Relaxed surfaces of ZrLi2N2 (P-3m1)

Miller indices refer to the conventional cell with roughly a = 3.3 Å, c = 5.5 Å. A slab's termination, or an adsorbate's site, needn't be the most stable one. Unless it was free, the lattice is the bulk crystal's, which may come from another functional.

A (0001) slab (6 Li, 6 N and 3 Zr atoms), relaxed in r2SCAN:
15
Lattice="3.279 0 0 -1.6395 2.8397 0 0 0 30.0259" pbc="T T F"
Li 0 1.893 7.508
N 1.639 0.947 8.38
Zr 0 0 9.589
N 0 1.893 10.799
Li 1.639 0.947 11.672
Li 0 1.893 12.927
N 1.639 0.947 13.803
Zr 0 0 15.013
N 0 1.893 16.223
Li 1.639 0.947 17.099
Li 0 1.893 18.354
N 1.639 0.947 19.226
Zr 0 0 20.437
N 0 1.893 21.646
Li 1.639 0.947 22.518
